Relaxed structures: P21/c Pb2O3(100) on P-3m1 BaMg2Sb2(10-11)

2 cells of Pb2O3(100) on 2 of BaMg2Sb2(10-11), with [01-1] along [2-1-1-3]; the film is strained by +2.6% and −4.0% in the plane and +0.9% along its normal. The learned potential PET-MAD placed the film on the substrate, for up to three pairs of terminations. DFT then relaxed up to 6 Å on each side of the interface, with the rest of the substrate held and the rest of the film rigid, and the same atoms of each slab alone.

The interface (12 Ba, 24 Mg, 96 O, 64 Pb and 24 Sb atoms), relaxed in r2SCAN+rVV10:
220
Lattice="2.3879 9.1385 0 -9.5518 0 0 0 0 61.44" pbc="T T F"
Mg -7.162 4.942 6.569
Mg -2.386 4.942 6.569
Sb -4.773 6.345 6.927
Sb 0.003 6.345 6.927
Ba -7.161 8.935 7.152
Ba -2.385 8.935 7.152
Sb -7.162 2.319 7.404
Sb -2.386 2.319 7.404
Mg -4.773 3.673 8.305
Mg 0.003 3.673 8.305
Mg -4.773 6.783 9.794
Mg 0.003 6.783 9.794
Sb -7.164 8.212 10.604
Sb -2.388 8.212 10.604
Ba -7.164 1.651 10.872
Ba -2.388 1.651 10.872
Sb -4.776 4.226 11.111
Sb 0 4.226 11.111
Mg -7.164 5.632 11.944
Mg -2.388 5.632 11.944
Mg -7.164 8.68 13.489
Mg -2.388 8.68 13.489
Sb -7.164 0.948 14.321
Sb -2.388 0.948 14.321
Ba -4.776 3.523 14.56
Ba 0 3.523 14.56
Sb -7.164 6.098 14.8
Sb -2.388 6.098 14.8
Mg -4.776 7.504 15.632
Mg 0 7.504 15.632
Mg -7.164 1.413 17.177
Mg -2.388 1.413 17.177
Sb -4.776 2.82 18.009
Sb 0 2.82 18.009
Ba -7.164 5.395 18.249
Ba -2.388 5.395 18.249
Sb -4.776 7.97 18.488
Sb 0 7.97 18.488
Mg -4.776 0.237 19.32
Mg 0 0.237 19.32
Mg -4.776 3.285 20.865
Mg 0 3.285 20.865
Sb -7.164 4.692 21.698
Sb -2.388 4.692 21.698
Ba -0.003 7.307 21.949
Ba -4.768 7.268 21.994
Sb -4.794 0.719 22.219
Sb 0.03 0.681 22.189
Mg -7.195 2.131 23.037
Mg -2.353 2.054 22.999
Mg -2.306 5.12 24.5
Mg -7.25 5.221 24.533
Sb -0.097 6.779 25.359
Sb -4.728 6.349 25.451
Sb -2.098 2.44 25.794
Ba -4.998 0.096 25.879
Sb -7.189 2.717 25.862
Ba -6.977 8.854 26.076
Mg -4.429 3.661 26.623
Mg -0.141 4.373 26.68
O -3.745 8.984 28.398
Pb -6.58 4.769 28.533
Pb -3.349 6.712 28.459
O 1.847 8.27 28.541
Pb -0.224 9.13 28.535
O -4.452 3.763 28.564
O -0.015 4.314 28.606
Pb 0.463 2.071 28.668
O -1.65 1.885 29.785
O -7.086 2.823 29.773
O -5.203 6.529 29.775
O -0.973 7.367 29.808
Pb -6.363 0.739 30.311
Pb -3.473 3.077 30.33
Pb -0.435 5.335 30.417
Pb -6.992 7.673 30.442
O -4.205 1.007 30.508
O -2.616 5.072 30.579
O -7.804 5.617 30.615
O -8.572 0.556 30.66
O -3.414 8.053 31.526
O 0.147 3.495 31.568
O -5.08 4.072 31.594
O 0.901 8.642 31.628
Pb -0.8 1.545 31.821
Pb -7.236 3.695 31.8
Pb -4.312 6.084 31.779
Pb -1.271 8.291 31.787
O -6.537 1.698 32.34
O -2.591 2.642 32.376
O -0.642 6.284 32.418
O -6.112 7.191 32.401
O -3.845 0.02 33.698
O 0.072 1.176 33.701
O -7.426 4.59 33.698
O -3.51 5.746 33.701
Pb -4.665 2.165 33.82
Pb -1.64 4.394 33.821
Pb 1.305 6.734 33.82
Pb -5.222 8.963 33.821
Pb -1.71 0.673 35.417
Pb -8.314 3.013 35.42
Pb -5.292 5.242 35.417
Pb -2.344 7.582 35.42
O -6.444 1.662 35.537
O -2.534 2.817 35.54
O -0.475 6.232 35.537
O -6.116 7.386 35.54
O -3.833 0.261 36.81
O 0.245 1.078 36.812
O -7.415 4.831 36.81
O -3.337 5.647 36.812
Pb -5.67 1.301 37.477
Pb -2.729 3.631 37.482
Pb 0.3 5.871 37.477
Pb -6.311 8.201 37.482
O -0.561 3.881 37.639
O -4.143 8.45 37.639
O -4.887 3.321 37.652
O 1.083 7.89 37.652
O -2.102 1.8 38.624
O -7.328 2.357 38.609
O -5.684 6.369 38.624
O -1.358 6.926 38.609
Pb 0.066 2.045 38.78
Pb -6.545 4.378 38.783
Pb -3.516 6.615 38.78
Pb -0.575 8.948 38.783
O -8.877 0.031 39.45
O -4.799 0.848 39.452
O -2.907 4.6 39.45
O 1.171 5.417 39.452
O -0.133 2.861 40.721
O -5.768 4.017 40.723
O -3.715 7.43 40.721
O 0.202 8.586 40.723
Pb -6.924 0.436 40.842
Pb -3.899 2.666 40.843
Pb -0.954 5.006 40.842
Pb -7.481 7.235 40.843
Pb -1.02 1.284 42.442
Pb -7.55 3.513 42.439
Pb -4.602 5.854 42.442
Pb -1.58 8.083 42.439
O -4.792 1.088 42.562
O -2.733 4.503 42.559
O 1.178 5.657 42.562
O -6.315 9.072 42.559
O -0.122 3.102 43.833
O -5.596 3.919 43.835
O -3.704 7.671 43.833
O 0.374 8.488 43.835
Pb -4.987 1.903 44.504
Pb -1.958 4.142 44.499
Pb 0.983 6.472 44.504
Pb -5.54 8.711 44.499
O -7.145 1.593 44.674
O -2.819 2.152 44.661
O -1.175 6.162 44.674
O -6.401 6.722 44.661
O -4.36 0.072 45.647
O -0.035 0.628 45.631
O -7.942 4.641 45.647
O -3.617 5.198 45.631
Pb -2.193 0.317 45.803
Pb -8.803 2.65 45.806
Pb -5.774 4.886 45.803
Pb -2.833 7.219 45.806
O -5.166 2.872 46.472
O -1.087 3.688 46.474
O 0.804 7.441 46.472
O -4.669 8.258 46.474
O -2.391 1.133 47.743
O -8.026 2.289 47.745
O -5.973 5.702 47.743
O -2.057 6.858 47.745
Pb -6.157 0.937 47.865
Pb -3.212 3.277 47.864
Pb -0.187 5.506 47.865
Pb -6.794 7.847 47.864
Pb -0.257 1.785 49.461
Pb -6.861 4.125 49.465
Pb -3.839 6.354 49.461
Pb -0.891 8.694 49.465
O -4.991 2.775 49.582
O -1.081 3.929 49.584
O 0.979 7.344 49.582
O -4.662 8.498 49.584
O -2.39 1.324 50.926
O -7.859 2.208 50.921
O -5.972 5.893 50.926
O -1.889 6.778 50.921
Pb -7.213 0.184 51.517
Pb -4.202 2.449 51.509
Pb -1.244 4.753 51.517
Pb 1.768 7.018 51.509
O -5.051 0.45 51.648
O -3.417 4.467 51.624
O 0.919 5.019 51.648
O -6.998 9.036 51.624
O -0.71 2.934 52.68
O -5.857 3.391 52.688
O -4.292 7.503 52.68
O 0.113 7.961 52.688
Pb -1.534 0.893 52.889
Pb -8.067 3.143 52.885
Pb -5.115 5.462 52.889
Pb -2.098 7.712 52.885
O -3.332 2.12 53.548
O -6.914 6.689 53.548
O -7.338 1.099 53.552
O -1.368 5.669 53.552
O -0.634 0.482 54.672
O -8.235 4.117 54.664
O -4.215 5.051 54.672
O -2.265 8.686 54.664
Pb -5.266 1.62 54.789
Pb -2.353 3.97 54.818
Pb 0.704 6.189 54.789
Pb -5.935 8.539 54.818

The strained slab of P21/c Pb2O3(100) alone (96 O and 64 Pb atoms), relaxed in r2SCAN+rVV10:
160
Lattice="2.3879 9.1385 0 -9.5518 0 0 0 0 40.32" pbc="T T F"
Pb -2.614 0.007 7.029
Pb -6.196 4.576 7.029
Pb 0.358 2.286 7.054
Pb -3.224 6.856 7.055
O -4.333 3.473 7.152
O -0.274 4.365 7.16
O 1.636 8.042 7.153
O -3.856 8.934 7.16
O -1.603 1.83 8.27
O -7.142 2.841 8.269
O -5.185 6.4 8.27
O -1.172 7.41 8.269
Pb -6.415 0.791 8.92
Pb -3.41 3.054 8.914
Pb -0.445 5.36 8.92
Pb -6.991 7.623 8.915
O -8.642 0.569 9.091
O -4.21 0.992 9.099
O -2.672 5.139 9.091
O -7.792 5.561 9.099
O 0.121 3.489 10.148
O -3.461 8.058 10.148
O -5.104 4.051 10.172
O 0.866 8.62 10.172
Pb -0.743 1.498 10.301
Pb -7.273 3.747 10.295
Pb -4.324 6.067 10.301
Pb -1.303 8.316 10.295
O -6.613 1.72 10.876
O -2.555 2.633 10.871
O -0.643 6.289 10.876
O -6.137 7.202 10.871
O -3.858 0.012 12.217
O 0.058 1.168 12.219
O -7.44 4.581 12.217
O -3.524 5.737 12.219
Pb -4.679 2.157 12.338
Pb -1.654 4.386 12.339
Pb 1.291 6.726 12.338
Pb -5.236 8.955 12.339
Pb -1.724 0.664 13.936
Pb -8.328 3.004 13.939
Pb -5.306 5.233 13.936
Pb -2.358 7.574 13.939
O -6.458 1.654 14.056
O -2.547 2.808 14.059
O -0.488 6.223 14.056
O -6.13 7.377 14.059
O -3.847 0.253 15.329
O 0.231 1.07 15.331
O -7.429 4.822 15.329
O -3.351 5.639 15.331
Pb -5.683 1.293 15.996
Pb -2.742 3.623 16
Pb 0.287 5.862 15.996
Pb -6.324 8.192 16
O -4.901 3.313 16.171
O -0.575 3.873 16.157
O 1.069 7.882 16.171
O -4.157 8.442 16.157
O -2.115 1.792 17.143
O -7.342 2.348 17.128
O -5.697 6.361 17.143
O -1.372 6.918 17.128
Pb 0.052 2.037 17.299
Pb -6.558 4.37 17.302
Pb -3.53 6.606 17.299
Pb -0.589 8.939 17.302
O -8.891 0.022 17.969
O -4.813 0.839 17.971
O -2.921 4.592 17.969
O 1.157 5.408 17.971
O -0.147 2.853 19.239
O -5.782 4.009 19.241
O -3.729 7.422 19.239
O 0.188 8.578 19.241
Pb -6.937 0.428 19.36
Pb -3.912 2.657 19.361
Pb -0.967 4.997 19.36
Pb -7.494 7.226 19.361
Pb -1.034 1.276 20.961
Pb -7.564 3.505 20.958
Pb -4.616 5.845 20.961
Pb -1.594 8.074 20.958
O -4.806 1.08 21.081
O -2.747 4.495 21.078
O 1.164 5.649 21.081
O -6.329 9.064 21.078
O -0.136 3.094 22.351
O -5.609 3.911 22.353
O -3.717 7.663 22.351
O 0.36 8.48 22.353
Pb -5.001 1.895 23.022
Pb -1.972 4.134 23.018
Pb 0.969 6.464 23.022
Pb -5.554 8.703 23.018
O -7.159 1.584 23.193
O -2.833 2.144 23.18
O -1.189 6.154 23.193
O -6.415 6.713 23.18
O -4.374 0.063 24.165
O -0.048 0.62 24.15
O -7.956 4.633 24.165
O -3.63 5.189 24.15
Pb -2.206 0.309 24.321
Pb -8.817 2.642 24.324
Pb -5.788 4.878 24.321
Pb -2.847 7.211 24.324
O -5.179 2.863 24.991
O -1.101 3.68 24.993
O 0.79 7.432 24.991
O -4.683 8.249 24.993
O -2.405 1.124 26.262
O -8.04 2.28 26.264
O -5.987 5.694 26.262
O -2.07 6.849 26.264
Pb -6.171 0.929 26.384
Pb -3.226 3.269 26.383
Pb -0.201 5.498 26.384
Pb -6.808 7.838 26.383
Pb -0.271 1.776 27.98
Pb -6.874 4.117 27.983
Pb -3.853 6.346 27.98
Pb -0.905 8.686 27.983
O -5.005 2.766 28.1
O -1.094 3.92 28.103
O 0.965 7.336 28.1
O -4.676 8.49 28.103
O -2.404 1.316 29.444
O -7.873 2.2 29.44
O -5.986 5.885 29.444
O -1.903 6.769 29.44
Pb -7.227 0.176 30.036
Pb -4.216 2.44 30.028
Pb -1.257 4.745 30.036
Pb 1.754 7.009 30.028
O -3.43 4.458 30.143
O -7.012 9.027 30.143
O -5.065 0.442 30.167
O 0.905 5.011 30.167
O -0.724 2.926 31.199
O -5.871 3.383 31.206
O -4.306 7.495 31.199
O 0.099 7.952 31.206
Pb -1.547 0.884 31.408
Pb -8.081 3.134 31.403
Pb -5.129 5.454 31.408
Pb -2.111 7.704 31.403
O -7.351 1.091 32.071
O -3.346 2.111 32.067
O -1.381 5.66 32.071
O -6.928 6.681 32.067
O -0.647 0.473 33.191
O -8.249 4.109 33.183
O -4.229 5.043 33.191
O -2.279 8.678 33.183
Pb -5.28 1.611 33.308
Pb -2.367 3.961 33.337
Pb 0.69 6.181 33.308
Pb -5.949 8.53 33.337
